Relaxed structures from a DFT study of the gas-phase abstraction Nb(CH3)3Cl2 + SiH3 → Nb(CH3)3Cl + SiH3Cl

They can include metastable forms and fragments. Learned potentials proposed many of the starting structures.

The products' complex (3 C, 2 Cl, 12 H, 1 Nb and 1 Si atoms, doublet), relaxed in ωB97X-D3(BJ):
19
pbc="F F F"
Nb 0.287 -0.382 0.443
C -1.345 0.588 1.506
H -1.841 -0.319 1.905
H -0.92 1.131 2.367
H -2.123 1.212 1.043
C 1.802 -0.015 -1.077
H 2.667 0.477 -0.603
H 1.614 0.458 -2.051
H 2.092 -1.068 -1.271
C -0.323 -2.423 0.167
H -0.067 -2.755 -0.856
H -1.422 -2.5 0.26
H 0.143 -3.113 0.89
Cl -1.299 0.162 -1.611
Cl 1.727 -0.612 2.244
Si -0.38 1.951 -0.92
H 0.566 1.926 0.246
H 0.342 2.458 -2.101
H -1.52 2.824 -0.581
